Relaxed structures from a DFT study of CNC(CH2)NC adsorbed on Ru(0001) precovered with 3.9 N per nm²

They can include metastable forms and reference structures, such as a clean host or a free molecule. Learned potentials proposed many of the starting structures, and made any amorphous part.

A slab (C4H2N6Ru64), relaxed in rev-vdW-DF2 with the first 32 atoms held:
76
Lattice="10.8425 0 0 -5.4212 9.3898 0 0 0 25" pbc="T T F"
Ru 0 1.565 6
Ru 2.711 1.565 6
Ru 5.421 1.565 6
Ru 8.132 1.565 6
Ru -1.355 3.912 6
Ru 1.355 3.912 6
Ru 4.066 3.912 6
Ru 6.777 3.912 6
Ru -2.711 6.26 6
Ru 0 6.26 6
Ru 2.711 6.26 6
Ru 5.421 6.26 6
Ru -4.066 8.607 6
Ru -1.355 8.607 6
Ru 1.355 8.607 6
Ru 4.066 8.607 6
Ru 1.355 0.783 8.138
Ru 4.066 0.783 8.138
Ru 6.777 0.783 8.138
Ru 9.487 0.783 8.138
Ru 0 3.13 8.138
Ru 2.711 3.13 8.138
Ru 5.421 3.13 8.138
Ru 8.132 3.13 8.138
Ru -1.355 5.477 8.138
Ru 1.355 5.477 8.138
Ru 4.066 5.477 8.138
Ru 6.777 5.477 8.138
Ru -2.711 7.825 8.138
Ru 0 7.825 8.138
Ru 2.711 7.825 8.138
Ru 5.421 7.825 8.138
Ru 0.007 1.566 10.266
Ru 2.692 1.571 10.262
Ru 5.457 1.576 10.255
Ru 8.158 1.573 10.271
Ru -1.337 3.913 10.255
Ru 1.337 3.899 10.297
Ru 4.087 3.921 10.306
Ru 6.767 3.912 10.252
Ru 0.006 6.244 10.265
Ru 5.415 6.249 10.256
Ru -2.708 6.261 10.286
Ru 2.731 6.264 10.258
Ru -4.056 8.6 10.282
Ru -1.366 8.609 10.257
Ru 1.384 8.623 10.269
Ru 4.053 8.592 10.296
Ru 3.996 0.792 12.298
Ru 2.716 3.127 12.315
Ru -0.051 7.778 12.303
Ru 1.391 0.741 12.369
Ru 9.459 0.723 12.4
Ru 5.42 3.1 12.432
Ru 8.065 3.141 12.381
Ru 1.318 5.431 12.375
Ru 6.795 5.442 12.383
Ru -1.36 5.52 12.376
Ru 5.428 7.849 12.389
Ru -2.656 7.857 12.418
Ru 6.808 0.823 12.469
Ru 0.023 3.138 12.48
Ru 4.061 5.438 12.47
Ru 2.678 7.849 12.529
N 0.027 1.433 13.478
N -1.453 3.973 13.472
N 2.604 6.146 13.533
N 5.516 6.291 13.475
C 5.379 1.544 13.707
C 1.267 8.668 13.711
N 4.435 0.887 14.418
N 0.241 8.163 14.419
C -0.952 8.882 14.492
C -2.199 8.155 14.616
H -2.094 7.153 15.045
H -3.023 8.743 15.03

A slab (C4H2N6Ru64), relaxed in rev-vdW-DF2 with the first 32 atoms held:
76
Lattice="10.8425 0 0 -5.4212 9.3898 0 0 0 25" pbc="T T F"
Ru 0 1.565 6
Ru 2.711 1.565 6
Ru 5.421 1.565 6
Ru 8.132 1.565 6
Ru -1.355 3.912 6
Ru 1.355 3.912 6
Ru 4.066 3.912 6
Ru 6.777 3.912 6
Ru -2.711 6.26 6
Ru 0 6.26 6
Ru 2.711 6.26 6
Ru 5.421 6.26 6
Ru -4.066 8.607 6
Ru -1.355 8.607 6
Ru 1.355 8.607 6
Ru 4.066 8.607 6
Ru 1.355 0.783 8.138
Ru 4.066 0.783 8.138
Ru 6.777 0.783 8.138
Ru 9.487 0.783 8.138
Ru 0 3.13 8.138
Ru 2.711 3.13 8.138
Ru 5.421 3.13 8.138
Ru 8.132 3.13 8.138
Ru -1.355 5.477 8.138
Ru 1.355 5.477 8.138
Ru 4.066 5.477 8.138
Ru 6.777 5.477 8.138
Ru -2.711 7.825 8.138
Ru 0 7.825 8.138
Ru 2.711 7.825 8.138
Ru 5.421 7.825 8.138
Ru 0.006 1.582 10.278
Ru 2.691 1.574 10.267
Ru 5.451 1.573 10.255
Ru 8.15 1.573 10.262
Ru -1.334 3.906 10.277
Ru 1.334 3.903 10.273
Ru 4.091 3.908 10.29
Ru 6.764 3.915 10.26
Ru 0 6.236 10.267
Ru -2.724 6.268 10.279
Ru 2.717 6.276 10.289
Ru 5.424 6.259 10.258
Ru -4.058 8.588 10.283
Ru -1.359 8.603 10.262
Ru 1.38 8.619 10.254
Ru 4.06 8.602 10.264
Ru 3.993 0.793 12.31
Ru -0.028 7.753 12.31
Ru 1.375 0.719 12.37
Ru 9.458 0.723 12.381
Ru 2.77 3.137 12.377
Ru 5.42 3.081 12.436
Ru 8.065 3.135 12.376
Ru 6.791 5.445 12.387
Ru -1.401 5.521 12.369
Ru 1.392 5.519 12.38
Ru 4.036 5.463 12.389
Ru 2.668 7.842 12.434
Ru -2.65 7.854 12.425
Ru 5.397 7.854 12.385
Ru 6.811 0.799 12.464
Ru -0.01 3.126 12.524
N 5.42 6.257 13.431
N 0.003 1.367 13.504
N -1.523 4.004 13.505
N 1.512 3.994 13.501
C 5.401 1.518 13.708
C 1.305 8.606 13.707
N 4.462 0.858 14.423
N 0.263 8.126 14.422
C -0.926 8.854 14.49
C -2.18 8.134 14.615
H -2.077 7.131 15.043
H -2.996 8.726 15.04

A slab (C4H2N6Ru64), relaxed in rev-vdW-DF2 with the first 32 atoms held:
76
Lattice="10.8425 0 0 -5.4212 9.3898 0 0 0 25" pbc="T T F"
Ru 0 1.565 6
Ru 2.711 1.565 6
Ru 5.421 1.565 6
Ru 8.132 1.565 6
Ru -1.355 3.912 6
Ru 1.355 3.912 6
Ru 4.066 3.912 6
Ru 6.777 3.912 6
Ru -2.711 6.26 6
Ru 0 6.26 6
Ru 2.711 6.26 6
Ru 5.421 6.26 6
Ru -4.066 8.607 6
Ru -1.355 8.607 6
Ru 1.355 8.607 6
Ru 4.066 8.607 6
Ru 1.355 0.783 8.138
Ru 4.066 0.783 8.138
Ru 6.777 0.783 8.138
Ru 9.487 0.783 8.138
Ru 0 3.13 8.138
Ru 2.711 3.13 8.138
Ru 5.421 3.13 8.138
Ru 8.132 3.13 8.138
Ru -1.355 5.477 8.138
Ru 1.355 5.477 8.138
Ru 4.066 5.477 8.138
Ru 6.777 5.477 8.138
Ru -2.711 7.825 8.138
Ru 0 7.825 8.138
Ru 2.711 7.825 8.138
Ru 5.421 7.825 8.138
Ru 2.725 1.572 10.248
Ru -2.716 6.261 10.23
Ru 4.073 8.62 10.235
Ru -0.009 1.573 10.303
Ru 5.411 1.567 10.293
Ru 8.163 1.555 10.265
Ru -1.349 3.931 10.258
Ru 1.369 3.905 10.255
Ru 4.039 3.902 10.296
Ru 6.798 3.926 10.268
Ru 0.01 6.261 10.28
Ru 2.711 6.258 10.296
Ru 5.443 6.256 10.302
Ru -4.075 8.599 10.273
Ru -1.353 8.604 10.284
Ru 1.364 8.602 10.273
Ru 4.088 5.445 12.328
Ru 0.055 7.833 12.331
Ru 1.334 0.73 12.385
Ru 4.117 0.712 12.394
Ru 6.71 0.742 12.357
Ru -0.071 3.141 12.399
Ru 5.38 3.134 12.354
Ru 8.154 3.121 12.43
Ru -1.33 5.471 12.378
Ru 1.336 5.555 12.395
Ru -2.727 7.847 12.386
Ru 2.64 7.764 12.388
Ru 5.44 7.811 12.392
Ru 9.495 0.795 12.507
Ru 2.728 3.142 12.473
Ru 6.728 5.451 12.495
N 2.734 1.442 13.461
N 1.267 3.983 13.464
N -2.651 6.313 13.475
N 4.053 8.462 13.483
C 8.092 1.601 13.736
C 6.772 3.825 13.747
N 7.271 1.199 14.651
N 6.039 3.302 14.673
C 6.324 2.049 15.26
C 5.657 1.651 16.361
H 5.868 0.679 16.802
H 4.91 2.302 16.808

A slab (C4H2N6Ru64), relaxed in rev-vdW-DF2 with the first 32 atoms held:
76
Lattice="10.8425 0 0 -5.4212 9.3898 0 0 0 25" pbc="T T F"
Ru 0 1.565 6
Ru 2.711 1.565 6
Ru 5.421 1.565 6
Ru 8.132 1.565 6
Ru -1.355 3.912 6
Ru 1.355 3.912 6
Ru 4.066 3.912 6
Ru 6.777 3.912 6
Ru -2.711 6.26 6
Ru 0 6.26 6
Ru 2.711 6.26 6
Ru 5.421 6.26 6
Ru -4.066 8.607 6
Ru -1.355 8.607 6
Ru 1.355 8.607 6
Ru 4.066 8.607 6
Ru 1.355 0.783 8.138
Ru 4.066 0.783 8.138
Ru 6.777 0.783 8.138
Ru 9.487 0.783 8.138
Ru 0 3.13 8.138
Ru 2.711 3.13 8.138
Ru 5.421 3.13 8.138
Ru 8.132 3.13 8.138
Ru -1.355 5.477 8.138
Ru 1.355 5.477 8.138
Ru 4.066 5.477 8.138
Ru 6.777 5.477 8.138
Ru -2.711 7.825 8.138
Ru 0 7.825 8.138
Ru 2.711 7.825 8.138
Ru 5.421 7.825 8.138
Ru 2.709 1.563 10.228
Ru -1.357 3.918 10.236
Ru 5.423 6.263 10.227
Ru 1.349 8.607 10.236
Ru 0.013 1.563 10.283
Ru 5.415 1.557 10.275
Ru 8.135 1.563 10.294
Ru 1.358 3.87 10.266
Ru 4.053 3.92 10.312
Ru 6.781 3.922 10.275
Ru -2.696 6.24 10.296
Ru -0.024 6.274 10.262
Ru 2.749 6.278 10.267
Ru -4.066 8.608 10.31
Ru -1.331 8.605 10.296
Ru 4.074 8.597 10.282
Ru 9.555 0.743 12.329
Ru 5.493 3.088 12.327
Ru 1.397 5.453 12.307
Ru -2.655 7.792 12.332
Ru 1.294 0.756 12.401
Ru 4.096 0.767 12.392
Ru 6.762 0.862 12.391
Ru 0.006 3.085 12.385
Ru 8.056 3.102 12.391
Ru 6.804 5.459 12.392
Ru 2.752 7.843 12.386
Ru 5.413 7.891 12.4
Ru 2.708 3.191 12.473
Ru 4.012 5.449 12.473
Ru -1.362 5.515 12.486
Ru -0.036 7.811 12.486
N 2.714 1.502 13.452
N -1.379 3.802 13.459
N 5.477 6.289 13.452
N 1.438 8.682 13.459
C 0.208 6.14 13.846
C 2.525 4.809 13.895
N 2.396 4.877 15.146
N 0.3 6.085 15.098
C 1.335 5.486 15.816
C 1.311 5.502 17.177
H 2.12 5.039 17.737
H 0.486 5.981 17.697

A slab (C4H2N6Ru64), relaxed in rev-vdW-DF2 with the first 32 atoms held:
76
Lattice="10.8425 0 0 -5.4212 9.3898 0 0 0 25" pbc="T T F"
Ru 0 1.565 6
Ru 2.711 1.565 6
Ru 5.421 1.565 6
Ru 8.132 1.565 6
Ru -1.355 3.912 6
Ru 1.355 3.912 6
Ru 4.066 3.912 6
Ru 6.777 3.912 6
Ru -2.711 6.26 6
Ru 0 6.26 6
Ru 2.711 6.26 6
Ru 5.421 6.26 6
Ru -4.066 8.607 6
Ru -1.355 8.607 6
Ru 1.355 8.607 6
Ru 4.066 8.607 6
Ru 1.355 0.783 8.138
Ru 4.066 0.783 8.138
Ru 6.777 0.783 8.138
Ru 9.487 0.783 8.138
Ru 0 3.13 8.138
Ru 2.711 3.13 8.138
Ru 5.421 3.13 8.138
Ru 8.132 3.13 8.138
Ru -1.355 5.477 8.138
Ru 1.355 5.477 8.138
Ru 4.066 5.477 8.138
Ru 6.777 5.477 8.138
Ru -2.711 7.825 8.138
Ru 0 7.825 8.138
Ru 2.711 7.825 8.138
Ru 5.421 7.825 8.138
Ru -1.34 3.923 10.246
Ru 0.015 1.557 10.278
Ru 2.705 1.556 10.259
Ru 5.438 1.557 10.293
Ru 8.143 1.564 10.258
Ru 1.366 3.93 10.307
Ru 4.05 3.914 10.283
Ru 6.802 3.917 10.254
Ru -2.703 6.246 10.258
Ru 2.706 6.248 10.25
Ru 5.431 6.247 10.291
Ru 0.015 6.258 10.255
Ru -4.075 8.624 10.257
Ru -1.369 8.616 10.297
Ru 1.348 8.594 10.287
Ru 4.068 8.621 10.274
Ru -0.017 3.115 12.313
Ru 5.401 3.137 12.345
Ru 6.739 0.713 12.381
Ru 4.127 0.77 12.397
Ru 9.456 0.791 12.414
Ru 2.706 3.168 12.385
Ru 8.179 3.152 12.43
Ru 4.115 5.445 12.388
Ru 6.785 5.431 12.411
Ru -1.406 5.454 12.377
Ru -2.712 7.765 12.381
Ru 5.382 7.808 12.379
Ru -0.05 7.88 12.394
Ru 2.746 7.879 12.388
Ru 1.302 0.802 12.469
Ru 1.351 5.45 12.478
N 2.789 1.621 13.467
N -0.119 6.304 13.477
N 2.822 6.305 13.466
N -4.087 8.5 13.468
C 8.151 1.597 13.739
C 6.81 3.892 13.728
N 7.317 1.241 14.662
N 6.082 3.357 14.655
C 6.38 2.116 15.26
C 5.728 1.737 16.378
H 5.941 0.771 16.829
H 4.989 2.397 16.825

A slab (N4Ru64), relaxed in rev-vdW-DF2 with the first 32 atoms held:
68
Lattice="10.8425 0 0 -5.4212 9.3898 0 0 0 25" pbc="T T F"
Ru 0 1.565 6
Ru 2.711 1.565 6
Ru 5.421 1.565 6
Ru 8.132 1.565 6
Ru -1.355 3.912 6
Ru 1.355 3.912 6
Ru 4.066 3.912 6
Ru 6.777 3.912 6
Ru -2.711 6.26 6
Ru 0 6.26 6
Ru 2.711 6.26 6
Ru 5.421 6.26 6
Ru -4.066 8.607 6
Ru -1.355 8.607 6
Ru 1.355 8.607 6
Ru 4.066 8.607 6
Ru 1.355 0.783 8.138
Ru 4.066 0.783 8.138
Ru 6.777 0.783 8.138
Ru 9.487 0.783 8.138
Ru 0 3.13 8.138
Ru 2.711 3.13 8.138
Ru 5.421 3.13 8.138
Ru 8.132 3.13 8.138
Ru -1.355 5.477 8.138
Ru 1.355 5.477 8.138
Ru 4.066 5.477 8.138
Ru 6.777 5.477 8.138
Ru -2.711 7.825 8.138
Ru 0 7.825 8.138
Ru 2.711 7.825 8.138
Ru 5.421 7.825 8.138
Ru 0 1.584 10.262
Ru 2.713 1.564 10.28
Ru 5.426 1.551 10.265
Ru 8.134 1.561 10.281
Ru -1.333 3.9 10.259
Ru 1.339 3.903 10.261
Ru 4.067 3.913 10.284
Ru 6.776 3.915 10.28
Ru -2.712 6.258 10.28
Ru 0.005 6.261 10.281
Ru 2.714 6.256 10.284
Ru 5.425 6.258 10.262
Ru -4.066 8.606 10.283
Ru -1.341 8.61 10.265
Ru 1.345 8.613 10.265
Ru 4.071 8.606 10.284
Ru 4.066 0.782 12.34
Ru 6.781 0.783 12.342
Ru 5.426 3.06 12.322
Ru 0.002 7.821 12.342
Ru -2.647 7.856 12.322
Ru 2.653 7.858 12.319
Ru 1.422 0.706 12.396
Ru 9.429 0.707 12.397
Ru 2.81 3.112 12.395
Ru 8.039 3.114 12.393
Ru 4.03 5.461 12.384
Ru 6.813 5.457 12.383
Ru -1.388 5.567 12.393
Ru 1.391 5.566 12.397
Ru 5.419 7.865 12.384
Ru 0.003 3.129 12.542
N 5.424 6.259 13.415
N 0.008 1.352 13.478
N -1.527 4.01 13.473
N 1.544 4.011 13.478
